Relaxed surfaces of NiZn2Ir4Mg (Pmn21)

Miller indices refer to the conventional cell with roughly a = 2.7 Å, b = 16.9 Å, c = 4.7 Å. A slab's termination, or an adsorbate's site, needn't be the most stable one. Unless it was free, the lattice is the bulk crystal's, which may come from another functional.

A (010) slab with H2O added as an adsorbate (H2Ir32Mg8Ni8OZn16), relaxed in r2SCAN with the first 32 atoms held:
67
Lattice="5.4747 4.7311 0 -5.4747 4.7311 0 0 0 29.1424" pbc="T T F"
Zn -1.369 2.351 5.938
Zn 1.369 2.351 5.938
Zn -2.737 4.716 5.926
Zn 0 4.716 5.926
Zn 2.737 4.716 5.926
Zn -1.369 7.082 5.938
Zn 1.369 7.082 5.938
Zn 0 9.447 5.926
Ni -4.106 5.498 7.827
Ni -1.369 5.498 7.827
Ni 1.369 5.498 7.827
Ni 4.106 5.498 7.827
Ni -2.737 3.138 7.855
Ni 0 3.138 7.855
Ni 2.737 3.138 7.855
Ni 0 7.869 7.855
Zn 0 0.007 9.731
Zn -1.369 2.331 9.748
Zn 1.369 2.331 9.748
Zn -2.737 4.738 9.731
Zn 0 4.738 9.731
Zn 2.737 4.738 9.731
Zn -1.369 7.062 9.748
Zn 1.369 7.062 9.748
Ir -2.737 3.165 11.85
Ir 0 3.165 11.85
Ir 2.737 3.165 11.85
Ir -4.106 5.495 11.912
Ir -1.369 5.495 11.912
Ir 1.369 5.495 11.912
Ir 4.106 5.495 11.912
Ir 0 7.896 11.85
Mg -1.37 2.381 14.068
Mg 1.369 2.381 14.067
Ir -2.736 4.691 14.094
Ir 0 4.692 14.094
Ir 2.737 4.692 14.094
Mg -1.367 7.112 14.068
Mg 1.369 7.113 14.07
Ir -0.001 9.422 14.094
Ir -4.106 5.542 16.225
Ir -1.369 5.547 16.227
Ir 1.369 5.548 16.228
Ir 4.107 5.547 16.227
Ir 0.001 3.188 16.348
Ir 2.736 3.188 16.348
Ir -2.737 3.194 16.36
Ir 0 7.925 16.36
Mg 0.009 0.015 18.537
Ir -1.365 2.304 18.488
Ir 1.369 2.284 18.483
Mg -2.746 4.746 18.537
Mg -0.002 4.742 18.504
Mg 2.739 4.742 18.504
Ir -1.372 7.035 18.488
Ir 1.369 7.039 18.487
Ir -2.725 3.163 20.595
Ir -0.013 3.187 20.589
Ir 2.751 3.187 20.589
Ir -0.012 7.894 20.595
Ir -4.106 5.635 20.745
Ir -1.35 5.561 20.7
Ir 1.369 5.563 20.692
Ir 4.087 5.561 20.7
O -4.106 5.249 23.092
H -4.874 4.669 23.198
H -3.338 4.669 23.198

A (010) slab with H2O added as an adsorbate (H2Ir32Mg8Ni8OZn16), relaxed in r2SCAN with the first 32 atoms held:
67
Lattice="5.4747 4.7311 0 -5.4747 4.7311 0 0 0 29.1424" pbc="T T F"
Ir -2.737 3.203 6.047
Ir 0 3.203 6.047
Ir 2.737 3.203 6.047
Ir -4.106 5.582 5.952
Ir -1.369 5.582 5.952
Ir 1.369 5.582 5.952
Ir 4.106 5.582 5.952
Ir 0 7.934 6.047
Mg 0 0.033 8.133
Mg -2.737 4.764 8.133
Mg 0 4.764 8.133
Mg 2.737 4.764 8.133
Ir -1.369 2.329 8.155
Ir 1.369 2.329 8.155
Ir -1.369 7.06 8.155
Ir 1.369 7.06 8.155
Ir -2.737 3.206 10.297
Ir 0 3.206 10.297
Ir 2.737 3.206 10.297
Ir 0 7.937 10.297
Ir -4.106 5.572 10.405
Ir -1.369 5.572 10.405
Ir 1.369 5.572 10.405
Ir 4.106 5.572 10.405
Ir -2.737 4.707 12.538
Ir 0 4.707 12.538
Ir 2.737 4.707 12.538
Ir 0 9.438 12.538
Mg -1.369 2.394 12.58
Mg 1.369 2.394 12.58
Mg -1.369 7.125 12.58
Mg 1.369 7.125 12.58
Ir -4.104 5.517 14.73
Ir -1.367 5.518 14.729
Ir 1.369 5.516 14.73
Ir 4.109 5.516 14.728
Ir -2.736 3.177 14.78
Ir 0.004 3.176 14.785
Ir 2.739 3.172 14.78
Ir 0.001 7.906 14.785
Zn 0.014 0.016 16.899
Zn -1.376 2.348 16.896
Zn 1.374 2.336 16.904
Zn -2.732 4.74 16.902
Zn -0.008 4.747 16.9
Zn 2.741 4.733 16.874
Zn -1.364 7.068 16.905
Zn 1.382 7.079 16.899
Ni -0.002 3.149 18.773
Ni -2.732 3.166 18.812
Ni 2.741 3.172 18.777
Ni -4.085 5.487 18.832
Ni -1.38 5.492 18.837
Ni 1.392 5.481 18.782
Ni 4.091 5.486 18.782
Ni 0.011 7.886 18.774
Zn -1.35 2.321 20.678
Zn 1.37 2.375 20.68
Zn 0.034 4.722 20.693
Zn 2.741 4.731 20.728
Zn 5.45 4.727 20.69
Zn -1.362 7.112 20.684
Zn 1.357 7.053 20.672
Zn -2.722 4.718 20.781
O -2.82 4.654 23.081
H -3.255 3.811 23.272
H -3.477 5.332 23.291

A (010) slab with NH3 added as an adsorbate (H3Ir32Mg8NNi8Zn16), relaxed in r2SCAN with the first 32 atoms held:
68
Lattice="5.4747 4.7311 0 -5.4747 4.7311 0 0 0 29.1424" pbc="T T F"
Zn -1.369 2.351 5.938
Zn 1.369 2.351 5.938
Zn -2.737 4.716 5.926
Zn 0 4.716 5.926
Zn 2.737 4.716 5.926
Zn -1.369 7.082 5.938
Zn 1.369 7.082 5.938
Zn 0 9.447 5.926
Ni -4.106 5.498 7.827
Ni -1.369 5.498 7.827
Ni 1.369 5.498 7.827
Ni 4.106 5.498 7.827
Ni -2.737 3.138 7.855
Ni 0 3.138 7.855
Ni 2.737 3.138 7.855
Ni 0 7.869 7.855
Zn 0 0.007 9.731
Zn -1.369 2.331 9.748
Zn 1.369 2.331 9.748
Zn -2.737 4.738 9.731
Zn 0 4.738 9.731
Zn 2.737 4.738 9.731
Zn -1.369 7.062 9.748
Zn 1.369 7.062 9.748
Ir -2.737 3.165 11.85
Ir 0 3.165 11.85
Ir 2.737 3.165 11.85
Ir -4.106 5.495 11.912
Ir -1.369 5.495 11.912
Ir 1.369 5.495 11.912
Ir 4.106 5.495 11.912
Ir 0 7.896 11.85
Mg -1.368 2.382 14.063
Mg 1.368 2.382 14.063
Ir -2.737 4.692 14.093
Ir 0 4.69 14.094
Ir 2.738 4.692 14.093
Mg -1.369 7.111 14.067
Mg 1.369 7.11 14.068
Ir 0 9.419 14.097
Ir -1.366 5.542 16.229
Ir 1.366 5.542 16.229
Ir -4.108 5.552 16.224
Ir 4.108 5.552 16.223
Ir -2.734 3.19 16.348
Ir 2.735 3.189 16.348
Ir 0 3.192 16.354
Ir 0 7.916 16.355
Mg 0 0.012 18.498
Ir -1.372 2.307 18.495
Ir 1.373 2.308 18.495
Mg -2.74 4.732 18.494
Mg 2.74 4.733 18.493
Ir -1.391 7.024 18.479
Ir 1.39 7.024 18.479
Mg 0 4.714 18.555
Ir -2.753 3.166 20.587
Ir 2.753 3.167 20.588
Ir 0 7.897 20.57
Ir 0 3.075 20.686
Ir -4.087 5.507 20.686
Ir 4.086 5.507 20.687
Ir -1.395 5.568 20.671
Ir 1.393 5.567 20.672
N 0.001 3.319 22.831
H -0.042 4.296 23.107
H -0.805 2.827 23.2
H 0.852 2.902 23.194

A (010) slab with NH3 added as an adsorbate (H3Ir32Mg8NNi8Zn16), relaxed in r2SCAN with the first 32 atoms held:
68
Lattice="5.4747 4.7311 0 -5.4747 4.7311 0 0 0 29.1424" pbc="T T F"
Ir -2.737 3.203 6.047
Ir 0 3.203 6.047
Ir 2.737 3.203 6.047
Ir -4.106 5.582 5.952
Ir -1.369 5.582 5.952
Ir 1.369 5.582 5.952
Ir 4.106 5.582 5.952
Ir 0 7.934 6.047
Mg 0 0.033 8.133
Mg -2.737 4.764 8.133
Mg 0 4.764 8.133
Mg 2.737 4.764 8.133
Ir -1.369 2.329 8.155
Ir 1.369 2.329 8.155
Ir -1.369 7.06 8.155
Ir 1.369 7.06 8.155
Ir -2.737 3.206 10.297
Ir 0 3.206 10.297
Ir 2.737 3.206 10.297
Ir 0 7.937 10.297
Ir -4.106 5.572 10.405
Ir -1.369 5.572 10.405
Ir 1.369 5.572 10.405
Ir 4.106 5.572 10.405
Ir -2.737 4.707 12.538
Ir 0 4.707 12.538
Ir 2.737 4.707 12.538
Ir 0 9.438 12.538
Mg -1.369 2.394 12.58
Mg 1.369 2.394 12.58
Mg -1.369 7.125 12.58
Mg 1.369 7.125 12.58
Ir -4.106 5.516 14.728
Ir -1.371 5.515 14.729
Ir 1.371 5.515 14.729
Ir 4.106 5.516 14.728
Ir -2.736 3.174 14.787
Ir 0 3.17 14.779
Ir 2.736 3.174 14.787
Ir 0 7.909 14.778
Zn 0 0.008 16.902
Zn -1.368 2.333 16.907
Zn 1.368 2.333 16.907
Zn 0 4.727 16.866
Zn -2.754 4.753 16.899
Zn 2.754 4.753 16.9
Zn -1.352 7.08 16.897
Zn 1.352 7.08 16.897
Ni -2.749 3.155 18.765
Ni 0 3.174 18.776
Ni 2.748 3.155 18.766
Ni -1.342 5.476 18.773
Ni 1.342 5.477 18.774
Ni 0 7.909 18.825
Ni -4.135 5.484 18.851
Ni 4.135 5.484 18.851
Zn -1.379 2.391 20.675
Zn 1.378 2.39 20.676
Zn -2.697 4.726 20.683
Zn 0 4.73 20.734
Zn 2.698 4.726 20.683
Zn -1.391 7.04 20.663
Zn 1.39 7.041 20.664
Zn 0 9.444 20.829
N 0 9.405 22.998
H 4.709 4.108 23.349
H -0.104 0.885 23.361
H -4.604 4.288 23.35
